Relaxed structures: P4/nmm BiOF(001) on P-3m1 BaMg2P2(0001)

6 cells of BiOF(001) on 5 of BaMg2P2(0001), with [010] along [1-100]; the film is strained by +1.0% and −2.8% in the plane and +1.3% along its normal. The learned potential PET-MAD placed the film on the substrate, for up to three pairs of terminations. DFT then relaxed up to 6 Å on each side of the interface, with the rest of the substrate held and the rest of the film rigid, and the same atoms of each slab alone.

The interface (15 Ba, 36 Bi, 36 F, 30 Mg, 36 O and 30 P atoms), relaxed in r2SCAN+rVV10:
183
Lattice="0 7.5345 0 -10.8751 -3.7672 0 0 0 53.76" pbc="T T F"
Mg -8.706 -2.51 7.13
Mg -6.531 1.257 7.13
Mg -2.181 1.257 7.13
Mg -4.356 5.025 7.13
Mg -0.006 5.025 7.13
P -6.529 -1.256 7.682
P -8.704 2.511 7.682
P -4.354 2.511 7.682
P -0.004 2.511 7.682
P -2.179 6.279 7.682
Ba -10.874 -3.764 9.863
Ba -8.699 0.003 9.863
Ba -4.349 0.003 9.863
Ba -6.524 3.77 9.863
Ba -2.174 3.77 9.863
P -8.7 -2.511 11.948
P -6.525 1.256 11.948
P -2.175 1.256 11.948
P -4.35 5.023 11.948
P 0 5.023 11.948
Mg -6.525 -1.256 12.707
Mg -8.7 2.511 12.707
Mg -4.35 2.511 12.707
Mg 0 2.511 12.707
Mg -2.175 6.279 12.707
Mg -8.7 -2.511 14.564
Mg -6.525 1.256 14.564
Mg -2.175 1.256 14.564
Mg -4.35 5.023 14.564
Mg 0 5.023 14.564
P -6.525 -1.256 15.323
P -8.7 2.511 15.323
P -4.35 2.511 15.323
P 0 2.511 15.323
P -2.175 6.279 15.323
Ba -8.7 0 17.425
Ba -4.35 0 17.425
Ba 0 0 17.425
Ba -6.525 3.767 17.425
Ba -2.175 3.767 17.425
P -8.7 -2.511 19.526
P -6.525 1.256 19.526
P -2.175 1.256 19.526
P -4.35 5.023 19.526
P 0 5.023 19.526
Mg -6.525 -1.256 20.285
Mg -8.7 2.511 20.285
Mg -4.35 2.511 20.285
Mg 0 2.511 20.285
Mg -2.175 6.279 20.285
Mg -8.7 -2.511 22.143
Mg -6.525 1.256 22.143
Mg -2.175 1.256 22.143
Mg -4.35 5.023 22.143
Mg 0 5.023 22.143
P -6.525 -1.256 22.901
P -8.7 2.511 22.901
P -4.35 2.511 22.901
P 0 2.511 22.901
P -2.175 6.279 22.901
Ba -8.7 0.001 24.987
Ba -4.35 -0.017 25.025
Ba 0 0.001 24.987
Ba -6.515 3.78 25.013
Ba -2.185 3.78 25.013
P -8.789 -2.517 27.117
P -10.785 1.25 27.117
P -6.479 1.252 27.124
P -2.22 1.252 27.124
P -4.35 5.04 27.241
Mg -6.663 -1.224 27.773
Mg -8.584 2.544 27.773
Mg -4.349 2.542 27.802
Mg -0.116 2.544 27.773
Mg -2.036 6.311 27.774
F -7.415 -1.027 29.638
F -1.284 6.508 29.639
F -8.203 2.646 29.715
F -0.495 2.645 29.715
F -4.349 2.56 29.785
F -4.348 -0.747 29.939
Bi -9.787 -2.982 30.618
Bi -9.786 0.785 30.616
Bi -6.114 0.791 30.593
Bi -2.584 0.792 30.593
Bi -6.135 4.573 30.673
Bi -2.562 4.573 30.672
O -9.754 -1.102 31.864
O -7.972 0.788 31.944
O -0.727 0.788 31.946
O -9.815 2.664 31.863
O -6.16 2.719 31.944
O -2.535 2.719 31.944
O -7.989 4.568 31.901
O -0.708 4.568 31.899
O -6.146 -1.104 31.957
O -4.348 4.579 31.972
O -2.548 6.43 31.956
O -4.35 0.828 32.072
Bi -7.983 -1.093 33.236
Bi -7.963 2.643 33.237
Bi -0.732 2.644 33.238
Bi -0.711 6.441 33.235
Bi -4.347 -1.068 33.256
Bi -4.348 2.683 33.283
F -9.806 -2.95 34.077
F -9.764 0.818 34.08
F -6.248 0.889 34.129
F -2.445 0.889 34.128
F -6.235 4.564 34.114
F -2.46 4.564 34.115
F -7.972 -1.076 36.015
F -4.347 -1.076 36.015
F -7.972 2.691 36.015
F -4.347 2.691 36.015
F -0.722 2.691 36.015
F -0.722 6.458 36.015
Bi -9.786 -2.958 36.87
Bi -9.786 0.809 36.87
Bi -6.161 0.809 36.87
Bi -2.536 0.809 36.87
Bi -6.161 4.577 36.87
Bi -2.536 4.577 36.87
O -9.787 -1.075 38.162
O -6.162 -1.075 38.162
O -7.973 0.808 38.202
O -4.348 0.808 38.202
O -0.723 0.808 38.202
O -9.787 2.692 38.162
O -6.162 2.692 38.162
O -2.537 2.692 38.162
O -7.973 4.575 38.202
O -4.348 4.575 38.202
O -0.723 4.575 38.202
O -2.537 6.46 38.162
Bi -7.975 -1.076 39.496
Bi -4.35 -1.076 39.496
Bi -7.975 2.691 39.496
Bi -4.35 2.691 39.496
Bi -0.725 2.691 39.496
Bi -0.725 6.459 39.496
F -9.786 -2.96 40.348
F -9.786 0.807 40.348
F -6.16 0.807 40.348
F -2.535 0.807 40.348
F -6.16 4.574 40.348
F -2.535 4.574 40.348
F -7.973 -1.044 42.249
F -4.348 -1.044 42.249
F -7.973 2.723 42.249
F -4.348 2.723 42.249
F -0.723 2.723 42.249
F -0.723 6.49 42.249
Bi -9.797 -2.998 43.122
Bi -9.797 0.77 43.122
Bi -6.172 0.77 43.122
Bi -2.547 0.77 43.122
Bi -6.172 4.537 43.122
Bi -2.547 4.537 43.122
O -9.794 -1.09 44.397
O -6.169 -1.09 44.397
O -9.794 2.677 44.397
O -6.169 2.678 44.397
O -2.544 2.678 44.397
O -2.544 6.445 44.397
O -7.98 0.788 44.45
O -4.355 0.788 44.45
O -0.73 0.788 44.45
O -7.98 4.555 44.45
O -4.355 4.555 44.45
O -0.73 4.555 44.45
Bi -7.995 -1.204 45.742
Bi -4.37 -1.204 45.742
Bi -7.995 2.564 45.742
Bi -4.37 2.564 45.742
Bi -0.745 2.564 45.742
Bi -0.745 6.331 45.742
F -9.772 -2.724 46.57
F -9.772 1.043 46.57
F -6.147 1.043 46.57
F -2.522 1.043 46.57
F -6.147 4.81 46.57
F -2.522 4.81 46.57

The strained slab of P4/nmm BiOF(001) alone (36 Bi, 36 F and 36 O atoms), relaxed in r2SCAN+rVV10:
108
Lattice="0 7.5345 0 -10.8751 -3.7672 0 0 0 30.24" pbc="T T F"
F -7.985 -1.362 6.764
F -4.358 -0.777 6.766
F -4.363 2.4 6.757
F -7.987 2.996 6.757
F -0.735 2.999 6.759
F -0.738 6.173 6.752
Bi -9.718 -2.949 7.578
Bi -9.866 0.818 7.576
Bi -6.092 0.816 7.581
Bi -2.62 0.818 7.575
Bi -6.243 4.582 7.577
Bi -2.471 4.583 7.577
O -9.795 -1.066 8.86
O -6.168 -1.069 8.858
O -7.979 0.819 8.895
O -4.352 0.82 8.931
O -0.732 0.817 8.894
O -9.797 2.701 8.859
O -6.171 2.699 8.861
O -2.546 2.7 8.859
O -7.981 4.583 8.929
O -4.353 4.583 8.893
O -0.729 4.585 8.927
O -2.543 6.467 8.857
Bi -4.357 -1.127 10.187
Bi -7.98 -1.005 10.189
Bi -7.984 2.641 10.191
Bi -0.734 2.643 10.19
Bi -4.358 2.764 10.193
Bi -0.731 6.529 10.191
F -9.687 0.812 11.05
F -6.276 0.813 11.048
F -6.066 4.587 11.044
F -9.909 -2.951 11.051
F -2.437 0.815 11.055
F -2.651 4.584 11.053
F -7.97 -1.07 12.968
F -4.345 -1.07 12.968
F -7.97 2.697 12.968
F -4.345 2.697 12.968
F -0.719 2.697 12.968
F -0.719 6.465 12.968
Bi -9.784 -2.951 13.823
Bi -9.784 0.816 13.823
Bi -6.159 0.816 13.823
Bi -2.534 0.816 13.823
Bi -6.159 4.583 13.823
Bi -2.534 4.583 13.823
O -9.785 -1.068 15.115
O -6.16 -1.068 15.115
O -9.785 2.699 15.115
O -6.16 2.699 15.115
O -2.535 2.699 15.115
O -2.535 6.466 15.115
O -7.971 0.814 15.155
O -4.346 0.814 15.155
O -0.721 0.814 15.155
O -7.971 4.582 15.155
O -4.346 4.582 15.155
O -0.721 4.582 15.155
Bi -7.973 -1.069 16.449
Bi -4.348 -1.069 16.449
Bi -7.973 2.698 16.449
Bi -4.348 2.698 16.449
Bi -0.723 2.698 16.449
Bi -0.723 6.465 16.449
F -9.783 -2.954 17.301
F -9.783 0.814 17.301
F -6.158 0.814 17.301
F -2.533 0.814 17.301
F -6.158 4.581 17.301
F -2.533 4.581 17.301
F -7.971 -1.038 19.202
F -4.346 -1.038 19.202
F -7.971 2.729 19.202
F -4.346 2.729 19.202
F -0.721 2.729 19.202
F -0.721 6.497 19.202
Bi -9.795 -2.991 20.075
Bi -9.795 0.776 20.075
Bi -6.17 0.776 20.075
Bi -2.545 0.776 20.075
Bi -6.17 4.543 20.075
Bi -2.545 4.543 20.075
O -9.792 -1.083 21.35
O -6.167 -1.083 21.35
O -9.792 2.684 21.35
O -6.167 2.684 21.35
O -2.542 2.684 21.35
O -2.542 6.451 21.35
O -7.978 0.794 21.403
O -4.353 0.794 21.403
O -0.728 0.794 21.403
O -7.978 4.561 21.403
O -4.353 4.561 21.403
O -0.728 4.561 21.403
Bi -7.993 -1.197 22.695
Bi -4.368 -1.197 22.695
Bi -7.993 2.57 22.695
Bi -4.368 2.57 22.695
Bi -0.743 2.57 22.695
Bi -0.743 6.337 22.695
F -9.77 -2.718 23.523
F -9.77 1.05 23.523
F -6.145 1.05 23.523
F -2.52 1.05 23.523
F -6.145 4.817 23.523
F -2.52 4.817 23.523
